Relaxed structures from a DFT study of interstitial H near the interface of Al2O3 on GaN(0001)

They can include metastable forms and reference structures, such as a clean host or a free molecule. Learned potentials proposed many of the starting structures, and made any amorphous part.

A periodic cell (Al104Ga150H9N150O158, charge -1), relaxed in HSE06:
571
Lattice="11.037 11.47 0 -11.92 11.47 0 -0.3313 -0.3754 23.6772" pbc="T T T"
N 2.552 4.02 0.024
N -3.611 5.499 0.045
N 0.797 10.094 0.043
N -0.515 4.79 0.117
N -3.16 13.931 0.133
N 8.31 13.93 0.114
N 2.092 15.471 0.09
N -0.95 16.256 0.131
N -4.034 16.977 0.064
N 0.371 21.543 0.07
N 0.355 1.69 0.184
N 4.777 6.29 0.218
N -4.508 8.554 0.155
N 6.983 8.563 0.164
N -7.565 9.352 0.213
N 3.912 9.376 0.193
N -5.366 11.644 0.245
N 6.107 11.645 0.239
N -0.098 13.158 0.207
N 4.312 17.729 0.175
N 1.697 7.072 0.253
N -1.423 7.829 0.277
N -2.318 10.889 0.289
N 9.174 10.895 0.28
N 1.253 18.526 0.27
N -1.857 19.3 0.303
Ga -8.912 10.639 0.74
Ga 2.547 10.63 0.745
Ga -6.741 12.963 0.676
Ga 4.724 12.953 0.675
Ga -9.737 13.687 0.658
Ga 1.722 13.663 0.712
Ga -4.549 15.216 0.682
Ga 6.923 15.21 0.671
Ga -7.604 15.95 0.738
Ga -0.986 3.013 0.758
Ga 1.247 5.239 0.769
Ga -1.89 6.002 0.792
Ga -4.916 6.75 0.771
Ga 3.489 7.585 0.829
Ga 0.348 8.357 0.827
Ga -5.8 9.83 0.83
Ga 5.679 9.83 0.83
Ga -0.51 11.338 0.805
Ga 7.872 12.203 0.845
Ga -1.432 14.484 0.785
Ga 3.878 15.936 0.756
Ga 0.793 16.71 0.811
Ga -2.324 17.475 0.814
Ga -5.337 18.23 0.793
Ga 3.048 19.036 0.833
Ga -0.934 22.813 0.793
Ga -2.783 9.079 0.879
Ga 8.705 9.091 0.884
Ga -3.609 12.203 0.859
Ga -0.085 19.821 0.854
N 2.124 2.212 2.65
N -0.97 2.977 2.712
N 4.314 4.497 2.711
N 1.236 5.268 2.725
N -1.862 6.02 2.747
N -4.945 6.791 2.734
N -8.927 10.63 2.709
N 2.542 10.627 2.713
N -0.523 11.377 2.748
N -6.723 12.919 2.669
N 4.745 12.915 2.667
N 1.673 13.674 2.683
N -1.411 14.446 2.737
N -4.514 15.204 2.686
N 6.957 15.202 2.674
N 3.868 15.961 2.72
N -0.957 22.849 2.737
N 3.441 7.572 2.765
N 0.356 8.335 2.765
N -2.75 9.093 2.806
N 8.733 9.095 2.809
N -5.822 9.858 2.769
N 5.653 9.858 2.768
N -3.625 12.165 2.787
N 7.852 12.165 2.774
N 0.792 16.733 2.754
N -2.297 17.487 2.766
N -5.376 18.264 2.751
N 3.001 19.032 2.769
N -0.079 19.799 2.785
Ga 0.367 1.706 3.34
Ga 2.555 3.982 3.346
Ga -8.481 12.418 3.331
Ga 2.993 12.408 3.347
Ga -6.275 14.693 3.33
Ga 5.203 14.688 3.332
Ga -0.528 4.756 3.369
Ga -3.633 5.503 3.354
Ga 4.769 6.278 3.354
Ga 1.675 7.046 3.386
Ga -1.416 7.806 3.387
Ga -4.516 8.571 3.406
Ga 6.965 8.575 3.408
Ga -7.602 9.361 3.371
Ga 3.872 9.363 3.376
Ga 0.797 10.114 3.404
Ga -2.297 10.884 3.404
Ga 9.188 10.89 3.39
Ga -5.406 11.659 3.371
Ga 6.071 11.66 3.364
Ga -0.085 13.168 3.369
Ga -3.189 13.957 3.38
Ga 8.292 13.96 3.358
Ga 2.111 15.447 3.368
Ga -0.971 16.221 3.4
Ga -4.07 16.971 3.37
Ga 4.328 17.744 3.363
Ga 1.238 18.512 3.403
Ga -1.856 19.275 3.395
Ga 0.365 21.587 3.395
N 0.35 1.697 5.301
N 2.541 3.988 5.31
N -0.535 4.754 5.327
N -3.63 5.521 5.308
N 4.759 6.293 5.311
N 1.663 7.046 5.337
N -1.417 7.811 5.339
N -7.608 9.356 5.323
N 3.864 9.36 5.327
N 0.781 10.107 5.35
N 9.184 10.882 5.338
N -5.401 11.653 5.322
N 6.074 11.654 5.313
N -8.493 12.411 5.295
N 2.979 12.407 5.307
N -0.096 13.162 5.328
N -3.181 13.94 5.339
N 8.297 13.944 5.315
N -6.276 14.697 5.294
N 5.199 14.696 5.294
N 2.096 15.452 5.327
N -4.07 16.986 5.323
N 4.319 17.76 5.317
N 1.225 18.508 5.349
N -1.858 19.276 5.343
N 0.346 21.575 5.339
N -4.511 8.59 5.351
N 6.966 8.589 5.351
N -2.296 10.881 5.355
N -0.977 16.217 5.353
Ga 4.315 4.502 5.92
Ga 3.43 7.568 5.95
Ga 7.846 12.155 5.948
Ga -6.732 12.921 5.946
Ga 4.741 12.919 5.946
Ga 6.964 15.212 5.943
Ga 3.871 15.971 5.929
Ga -0.086 -0.082 5.971
Ga 2.105 2.205 5.959
Ga -0.97 2.967 5.958
Ga 1.223 5.263 5.975
Ga -1.868 6.026 5.959
Ga -4.948 6.798 5.953
Ga 6.528 6.795 5.951
Ga -8.045 7.568 5.954
Ga 0.343 8.322 5.988
Ga -2.734 9.091 5.981
Ga 8.746 9.092 5.968
Ga -5.843 9.872 5.963
Ga 5.633 9.872 5.955
Ga -8.93 10.631 5.962
Ga 2.541 10.631 5.978
Ga -0.532 11.386 6.002
Ga -3.634 12.15 5.973
Ga 1.659 13.671 5.982
Ga -1.413 14.432 5.99
Ga -4.517 15.207 5.96
Ga 0.783 16.729 5.998
Ga -2.309 17.493 5.973
Ga -0.096 19.79 5.982
N 2.091 2.203 7.92
N -0.97 2.958 7.917
N -4.074 3.748 7.891
N 4.309 4.513 7.865
N 1.209 5.266 7.945
N -1.878 6.026 7.909
N -4.944 6.819 7.898
N 6.532 6.812 7.897
N -8.059 7.574 7.902
N 3.42 7.574 7.902
N 0.34 8.315 7.942
N -2.721 9.091 7.932
N -5.851 9.886 7.911
N 5.624 9.882 7.901
N -8.946 10.628 7.908
N 2.523 10.632 7.926
N -12.001 11.372 7.923
N -3.638 12.138 7.929
N 7.843 12.142 7.898
N -6.748 12.925 7.893
N 4.722 12.924 7.892
N 1.644 13.672 7.942
N -4.518 15.209 7.912
N 3.859 15.986 7.871
N -2.319 17.489 7.923
N -0.101 19.778 7.932
N -3.162 20.556 7.916
N -0.524 11.376 7.96
N -1.41 14.42 7.952
N 0.767 16.729 7.968
Ga -2.751 2.458 8.518
Ga 2.563 3.986 8.524
Ga -6.716 6.302 8.492
Ga 4.759 6.298 8.491
Ga -4.509 8.622 8.527
Ga 6.971 8.616 8.505
Ga -7.619 9.363 8.538
Ga 3.855 9.367 8.536
Ga 6.062 11.676 8.54
Ga -3.193 13.923 8.548
Ga -6.3 14.706 8.515
Ga 5.184 14.71 8.493
Ga 0.335 1.669 8.592
Ga -0.581 4.752 8.564
Ga -3.641 5.534 8.555
Ga 1.668 7.058 8.574
Ga -1.42 7.789 8.591
Ga -10.692 10.082 8.584
Ga 0.782 10.083 8.621
Ga -2.294 10.878 8.59
Ga 9.186 10.878 8.551
Ga -5.423 11.676 8.573
Ga -8.501 12.401 8.561
Ga 2.97 12.405 8.587
Ga -0.101 13.14 8.645
Ga 2.12 15.449 8.552
Ga -1.023 16.217 8.589
Ga -4.084 16.997 8.56
Ga 1.229 18.527 8.579
Ga -1.858 19.257 8.583
N -6.705 6.324 10.413
N 4.768 6.316 10.418
N 6.977 8.667 10.435
N -6.315 14.727 10.448
N 5.175 14.736 10.413
N -2.756 2.462 10.452
N 2.587 3.986 10.478
N -0.614 4.749 10.533
N -3.672 5.542 10.516
N -1.418 7.755 10.544
N -4.506 8.678 10.46
N -7.634 9.372 10.475
N 3.841 9.383 10.477
N -10.682 10.016 10.535
N -2.277 10.885 10.537
N 9.202 10.88 10.491
N -5.464 11.731 10.529
N 6.034 11.722 10.484
N -8.532 12.393 10.511
N 2.94 12.403 10.542
N -3.2 13.927 10.483
N 2.143 15.449 10.513
N -4.117 17.002 10.522
N -1.858 19.222 10.537
N 0.317 1.631 10.577
N 1.687 7.032 10.557
N 0.793 10.017 10.586
N -0.111 13.108 10.643
N -1.058 16.213 10.564
N 1.244 18.502 10.562
Ga -4.104 3.727 11.032
Ga 1.209 5.218 10.997
Ga 5.624 9.927 11.045
Ga 0.768 16.692 11.013
Ga 2.097 2.21 11.121
Ga -1.02 2.933 11.109
Ga 4.351 4.56 11.093
Ga -4.976 6.877 11.077
Ga 6.5 6.873 11.059
Ga -7.999 7.586 11.09
Ga 3.479 7.593 11.079
Ga -2.718 9.106 11.109
Ga 8.762 9.109 11.077
Ga -5.87 9.929 11.091
Ga 7.832 12.144 11.137
Ga 4.699 13.001 11.148
Ga -4.549 15.19 11.055
Ga 3.921 16.032 11.071
Ga -8.954 10.609 11.18
Ga 2.526 10.621 11.212
Ga -12.003 11.26 11.243
Ga -3.658 12.145 11.179
Ga -6.818 13.005 11.192
Ga 1.667 13.692 11.228
Ga -1.469 14.399 11.16
Ga -1.952 6.02 11.28
Ga 0.329 8.232 11.269
Ga -0.524 11.267 11.307
Ga -2.398 17.492 11.279
Ga -0.112 19.72 11.253
H -3.624 12.101 12.716
H 7.889 12.086 12.671
O 1.075 5.016 12.823
O -4.896 7.391 12.841
O 6.575 7.385 12.82
O 0.639 16.513 12.845
O 1.843 2.43 12.938
O -7.614 7.499 12.89
O 3.88 7.536 12.878
O -2.412 8.943 12.934
O -6.199 9.998 12.902
O 5.34 10.001 12.863
O 4.352 13.424 12.906
O -4.656 14.84 12.874
O 6.843 14.859 12.852
O 4.286 16.258 12.918
O -2.864 20.424 12.904
O -1.106 3.022 13.033
O -7.258 13.486 12.972
O -7.218 16.247 12.962
O -0.697 22.099 13.003
O -2.435 6.124 13.143
O -0.256 10.692 13.097
O -8.959 10.827 13.05
O 2.547 10.853 13.105
O 1.354 13.952 13.067
O -1.582 14.489 13.088
O -2.905 17.602 13.144
O 0.218 7.831 13.173
O -0.224 19.332 13.167
Al -3.788 19.14 13.649
Al 0.537 3.525 13.728
Al -3.339 7.651 13.689
Al 5.119 14.793 13.727
Al -2.775 2.929 13.833
Al -6.2 8.377 13.816
Al 5.305 8.39 13.8
Al -6.338 14.795 13.793
Al 0.004 15.085 13.795
Al 4.011 6.115 13.92
Al 4.166 10.879 13.913
Al -3.267 14.372 13.926
Al 3.548 17.541 13.936
Al 0.373 17.859 13.947
Al 0.811 6.341 13.955
Al -7.399 10.873 13.992
Al -1.368 20.678 14.049
Al -0.92 9.186 14.085
Al -10.414 11.189 14.222
Al 1.105 11.146 14.321
Al -8.961 13.821 14.351
Al 2.313 13.908 14.578
O 2.419 6.206 14.749
O -3.295 12.776 14.749
O 8.112 12.817 14.67
O 0.258 0.921 14.824
O 6.975 8.611 14.836
O -0.759 16.716 14.82
O 1.949 17.708 14.792
O -0.281 5.201 14.864
Al -2.111 5.72 14.938
O -4.529 8.618 14.865
Al -2.607 17.218 14.938
O -7.271 9.386 14.988
O 4.265 9.433 14.964
O -6.445 11.947 15.02
O 5.01 11.975 14.985
O 3.607 15.093 14.997
O -2.547 4.013 15.149
O -6.402 6.849 15.053
O 5.079 6.896 15.05
O -1.839 7.614 15.116
O -8.894 12.182 15.131
O -7.745 14.955 15.087
O -2.271 19.108 15.105
O 1.455 3.124 15.224
O 0.69 9.63 15.241
O -2.059 10.23 15.223
O 9.422 10.273 15.168
Al 9.62 12.011 15.239
O -0.074 12.258 15.16
O -5.209 14.423 15.203
O 6.136 14.477 15.217
O -2.948 15.493 15.204
O 0.227 21.216 15.243
O 2.517 12.26 15.26
Al -1.816 11.954 15.371
O 0.822 14.639 15.384
Al 6.513 12.665 15.544
Al -4.939 12.615 15.59
O -3.951 5.953 15.66
O -4.425 17.4 15.672
Al 7.97 9.634 15.913
Al -3.536 9.63 15.958
Al -4.994 7.314 16.126
Al 6.501 7.333 16.119
Al -4.037 4.229 16.266
Al -4.48 15.678 16.315
Al 0.6 1.959 16.373
Al 2.424 6.503 16.498
O 7.189 11.073 16.47
Al 4.004 12.329 16.489
O -4.254 11.091 16.559
Al -7.498 12.329 16.555
Al 0.131 13.41 16.64
Al -0.645 16.469 16.617
Al 1.909 17.983 16.552
O -1.189 1.493 16.694
Al -0.114 5.035 16.691
Al -7.454 9.136 16.677
Al 4.071 9.173 16.652
Al 3.889 15.458 16.722
O 2.591 8.232 16.822
Al -7.663 15.346 16.828
O -1.734 5.788 16.946
O 0.746 6.52 16.886
O -8.993 8.26 16.867
Al 0.962 9.07 16.887
O -1.631 12.859 16.861
O -2.218 17.29 16.944
Al 0.529 20.793 16.925
Al -1.872 7.58 17.047
O 0.272 17.846 16.991
Al -2.272 19.085 17.041
O -3.523 8.263 17.094
O 7.988 8.283 17.067
H -10.55 12.24 17.181
O -5.821 12.912 17.201
O 5.675 12.9 17.174
O -6.188 8.028 17.347
O 5.34 8.087 17.345
O 3.359 13.865 17.29
O 0.173 3.47 17.449
O 3.244 5.257 17.408
O -0.724 8.889 17.44
O -6.031 15.925 17.378
O 5.471 15.999 17.369
O 2.796 16.722 17.422
O -7.519 10.732 17.456
O 3.963 10.767 17.451
O -8.244 13.782 17.47
O -0.545 14.97 17.524
O -1.133 20.402 17.451
O -2.985 3.796 17.732
O -3.427 15.284 17.79
Al -1.964 2.407 17.959
Al 6.665 11.789 18.002
Al -2.354 13.929 18.034
Al -4.803 11.852 18.076
O 1.035 12.862 18.11
O 1.538 9.862 18.467
O -9.926 9.934 18.558
Al -2.372 5.291 18.693
O 8.041 12.565 18.656
Al -2.854 16.828 18.698
O -3.445 12.654 18.762
O -1.773 7.184 18.984
Al 2.874 13.811 18.986
O -2.206 18.67 18.978
Al -6.41 7.659 19.069
Al 5.093 7.721 19.063
Al -1.194 9.314 19.116
Al -1.616 20.818 19.134
O -5.558 10.768 19.235
O 5.9 10.786 19.23
Al 1.078 11.459 19.201
Al -6.01 16.117 19.189
Al 5.463 16.1 19.194
O -0.638 11.028 19.319
Al -8.66 13.823 19.278
O 1.684 15.15 19.339
O 1.496 1.766 19.393
Al 0.447 3.253 19.39
O -0.69 4.922 19.358
Al 2.966 5.472 19.394
O -6.821 5.995 19.438
O 4.697 6.052 19.408
O 1.687 6.73 19.434
O -7.738 8.788 19.417
O 3.747 8.836 19.426
O -2.787 10.111 19.37
O 8.7 10.106 19.391
Al -7.362 10.608 19.363
Al 4.083 10.668 19.352
Al -10.394 11.507 19.408
Al -0.144 14.922 19.395
Al 2.484 16.796 19.374
O -1.076 22.528 19.358
O -1.066 2.25 19.464
O 2.238 3.914 19.499
O -1.376 13.657 19.529
O -1.213 16.416 19.463
O 1.243 18.118 19.475
O 2.94 12.084 19.588
O -3.922 5.17 19.702
Al 1.929 8.495 19.662
O -8.397 12.001 19.674
Al -2.078 11.965 19.683
Al 9.398 12.003 19.674
O 4.377 14.738 19.68
O -7.027 14.764 19.742
O -4.375 16.684 19.717
Al 1.496 19.927 19.66
Al -0.18 6.631 19.776
Al -0.627 18.129 19.795
O -4.988 8.088 19.941
Al -4.357 9.673 19.864
Al 7.12 9.716 19.885
O 6.509 8.124 19.953
O 0.098 8.509 20.095
O -0.328 19.966 20.087
O 1.134 11.201 21.137
O -10.282 11.1 21.237
O 0.522 3.596 21.334
O 3.976 10.644 21.322
O 0.102 15.086 21.32
O 2.612 16.591 21.307
O 3.057 5.281 21.377
O -7.442 10.556 21.38
O -2.599 12.093 21.424
O 8.866 12.106 21.409
O -5.161 13.567 21.395
O 6.297 13.562 21.355
O -0.708 6.295 21.518
O -9.43 8.582 21.494
O 2.04 8.687 21.477
O -8.481 13.781 21.49
O 5.375 16.236 21.542
O -2.516 3.86 21.595
Al -3.867 5.126 21.644
O -4.229 9.745 21.634
O 2.965 13.755 21.551
Al -6.637 14.446 21.575
Al 4.807 14.413 21.562
O -2.946 15.337 21.604
O -6.091 16.287 21.595
O -1.128 17.788 21.553
Al 2.25 3.712 21.745
O -3.457 6.916 21.724
O 7.249 9.778 21.653
Al -8.689 11.899 21.654
Al 2.715 11.931 21.68
Al -4.303 16.614 21.665
O -3.885 18.404 21.739
O -6.638 7.62 21.757
O 4.851 7.679 21.767
O -1.451 9.261 21.76
Al 0.466 9.602 21.768
O -1.87 20.725 21.77
Al 0.063 21.013 21.812
Al -0.86 4.502 21.897
Al -4.845 8.063 21.892
Al 6.649 8.086 21.9
Al -3.548 13.609 21.923
Al 7.912 13.612 21.903
Al 1.798 15.11 21.877
Al -1.3 15.995 21.919
Al 4.512 5.938 22.044
Al -7.812 8.966 22.037
Al 3.668 9.025 22.012
Al 4.044 17.351 21.986
Al -1.84 7.513 22.122
Al -2.715 10.471 22.146
Al 8.787 10.48 22.135
Al -2.274 18.992 22.152
H 0.003 1.301 22.842
H 1.384 6.724 22.912
H -5.671 11.232 22.903
H 5.812 11.238 22.898
H -0.454 12.765 22.866
H 0.92 18.184 22.929
N -8.794 11.993 23.644
N 2.654 11.985 23.658
N -6.643 14.347 23.666
N 4.824 14.334 23.658
